Relaxed structures from a DFT study of a single Mo adatom on Mo(110) with Ru in a quarter of its top layer

They can include metastable forms and reference structures, such as a clean host or a free molecule. Learned potentials proposed many of the starting structures, and made any amorphous part.

A clean slab (Mo60Ru4), relaxed in r2SCAN+rVV10 with the first 32 atoms held:
64
Lattice="10.8887 0 0 -3.6296 10.266 0 0 0 22.2" pbc="T T F"
Mo 0 0 2
Mo 2.722 0 2
Mo 5.444 0 2
Mo 8.166 0 2
Mo -0.907 2.567 2
Mo 1.815 2.567 2
Mo 4.537 2.567 2
Mo 7.259 2.567 2
Mo -1.815 5.133 2
Mo 0.907 5.133 2
Mo 3.63 5.133 2
Mo 6.352 5.133 2
Mo -2.722 7.699 2
Mo 0 7.699 2
Mo 2.722 7.699 2
Mo 5.444 7.699 2
Mo 0.907 1.283 4.223
Mo 3.63 1.283 4.223
Mo 6.352 1.283 4.223
Mo 9.074 1.283 4.223
Mo 0 3.85 4.223
Mo 2.722 3.85 4.223
Mo 5.444 3.85 4.223
Mo 8.166 3.85 4.223
Mo -0.907 6.416 4.223
Mo 1.815 6.416 4.223
Mo 4.537 6.416 4.223
Mo 7.259 6.416 4.223
Mo -1.815 8.983 4.223
Mo 0.907 8.983 4.223
Mo 3.63 8.983 4.223
Mo 6.352 8.983 4.223
Mo 1.828 2.586 6.44
Mo 7.273 2.586 6.44
Mo 3.616 5.114 6.44
Mo 9.06 5.114 6.44
Mo 0.014 7.719 6.44
Mo 5.458 7.719 6.44
Mo 1.801 10.247 6.44
Mo 7.246 10.247 6.44
Mo 2.707 0.01 6.469
Mo 8.152 0.01 6.469
Mo -0.893 2.556 6.469
Mo 4.552 2.556 6.469
Mo 0.893 5.143 6.469
Mo 6.337 5.143 6.469
Mo -2.707 7.689 6.469
Mo 2.737 7.689 6.469
Ru 0.907 1.283 8.482
Ru 6.352 1.283 8.482
Mo 2.722 3.85 8.543
Mo 8.166 3.85 8.543
Ru -0.907 6.416 8.482
Ru 4.537 6.416 8.482
Mo 0.907 8.983 8.543
Mo 6.352 8.983 8.543
Mo 3.63 1.283 8.608
Mo 9.074 1.283 8.608
Mo 0 3.85 8.608
Mo 5.444 3.85 8.608
Mo 1.815 6.416 8.608
Mo 7.259 6.416 8.608
Mo -1.815 8.983 8.608
Mo 3.63 8.983 8.608

A clean slab (Mo60Ru4), relaxed in PBEsol with the first 32 atoms held:
64
Lattice="10.8412 0 0 -3.6138 10.2212 0 0 0 22.1032" pbc="T T F"
Mo 0 0 1.991
Mo 2.71 0 1.991
Mo 5.421 0 1.991
Mo 8.131 0 1.991
Mo -0.903 2.555 1.991
Mo 1.807 2.555 1.991
Mo 4.517 2.555 1.991
Mo 7.228 2.555 1.991
Mo -1.807 5.111 1.991
Mo 0.903 5.111 1.991
Mo 3.614 5.111 1.991
Mo 6.324 5.111 1.991
Mo -2.71 7.666 1.991
Mo 0 7.666 1.991
Mo 2.71 7.666 1.991
Mo 5.421 7.666 1.991
Mo 0.903 1.278 4.204
Mo 3.614 1.278 4.204
Mo 6.324 1.278 4.204
Mo 9.034 1.278 4.204
Mo 0 3.833 4.204
Mo 2.71 3.833 4.204
Mo 5.421 3.833 4.204
Mo 8.131 3.833 4.204
Mo -0.903 6.388 4.204
Mo 1.807 6.388 4.204
Mo 4.517 6.388 4.204
Mo 7.228 6.388 4.204
Mo -1.807 8.944 4.204
Mo 0.903 8.944 4.204
Mo 3.614 8.944 4.204
Mo 6.324 8.944 4.204
Mo 2.696 0.01 6.438
Mo 8.117 0.01 6.438
Mo -0.889 2.545 6.438
Mo 4.531 2.545 6.438
Mo 1.821 2.575 6.407
Mo 7.241 2.575 6.407
Mo 0.889 5.121 6.438
Mo 3.6 5.091 6.407
Mo 6.31 5.121 6.438
Mo 9.021 5.091 6.407
Mo -2.696 7.656 6.438
Mo 0.014 7.685 6.407
Mo 2.725 7.656 6.438
Mo 5.434 7.685 6.407
Mo 1.793 10.202 6.407
Mo 7.214 10.202 6.407
Ru 0.903 1.278 8.441
Ru 6.324 1.278 8.441
Ru -0.903 6.388 8.441
Ru 4.517 6.388 8.441
Mo 2.71 3.833 8.501
Mo 8.131 3.833 8.501
Mo 0.903 8.944 8.501
Mo 6.324 8.944 8.501
Mo 3.614 1.278 8.563
Mo 9.034 1.278 8.563
Mo 0 3.833 8.563
Mo 5.421 3.833 8.563
Mo 1.807 6.388 8.563
Mo 7.228 6.388 8.563
Mo -1.807 8.944 8.563
Mo 3.614 8.944 8.563

A clean slab (Mo60Ru4), relaxed in RPBE with the first 32 atoms held:
64
Lattice="10.9981 0 0 -3.666 10.3691 0 0 0 22.4231" pbc="T T F"
Mo 0 0 2.02
Mo 2.749 0 2.02
Mo 5.499 0 2.02
Mo 8.249 0 2.02
Mo -0.916 2.592 2.02
Mo 1.833 2.592 2.02
Mo 4.583 2.592 2.02
Mo 7.332 2.592 2.02
Mo -1.833 5.185 2.02
Mo 0.916 5.185 2.02
Mo 3.666 5.185 2.02
Mo 6.416 5.185 2.02
Mo -2.749 7.777 2.02
Mo 0 7.777 2.02
Mo 2.75 7.777 2.02
Mo 5.499 7.777 2.02
Mo 0.916 1.296 4.265
Mo 3.666 1.296 4.265
Mo 6.416 1.296 4.265
Mo 9.165 1.296 4.265
Mo 0 3.888 4.265
Mo 2.749 3.888 4.265
Mo 5.499 3.888 4.265
Mo 8.249 3.888 4.265
Mo -0.916 6.481 4.265
Mo 1.833 6.481 4.265
Mo 4.582 6.481 4.265
Mo 7.332 6.481 4.265
Mo -1.833 9.073 4.265
Mo 0.916 9.073 4.265
Mo 3.666 9.073 4.265
Mo 6.416 9.073 4.265
Mo 2.734 0.011 6.535
Mo 8.233 0.011 6.535
Mo -0.901 2.581 6.535
Mo 1.847 2.613 6.505
Mo 4.598 2.581 6.535
Mo 7.346 2.613 6.505
Mo 0.901 5.196 6.535
Mo 3.652 5.164 6.505
Mo 6.4 5.196 6.535
Mo 9.151 5.164 6.505
Mo -2.734 7.766 6.535
Mo 0.014 7.797 6.505
Mo 2.765 7.766 6.535
Mo 5.513 7.797 6.505
Mo 1.819 10.349 6.505
Mo 7.318 10.349 6.505
Ru 0.916 1.296 8.573
Ru 6.416 1.296 8.573
Mo 2.749 3.888 8.624
Mo 8.249 3.888 8.624
Ru -0.916 6.481 8.573
Ru 4.582 6.481 8.573
Mo 0.916 9.073 8.624
Mo 6.416 9.073 8.624
Mo 3.666 1.296 8.682
Mo 9.165 1.296 8.682
Mo 0 3.888 8.682
Mo 5.499 3.888 8.682
Mo 1.833 6.481 8.682
Mo 7.332 6.481 8.682
Mo -1.833 9.073 8.682
Mo 3.666 9.073 8.682
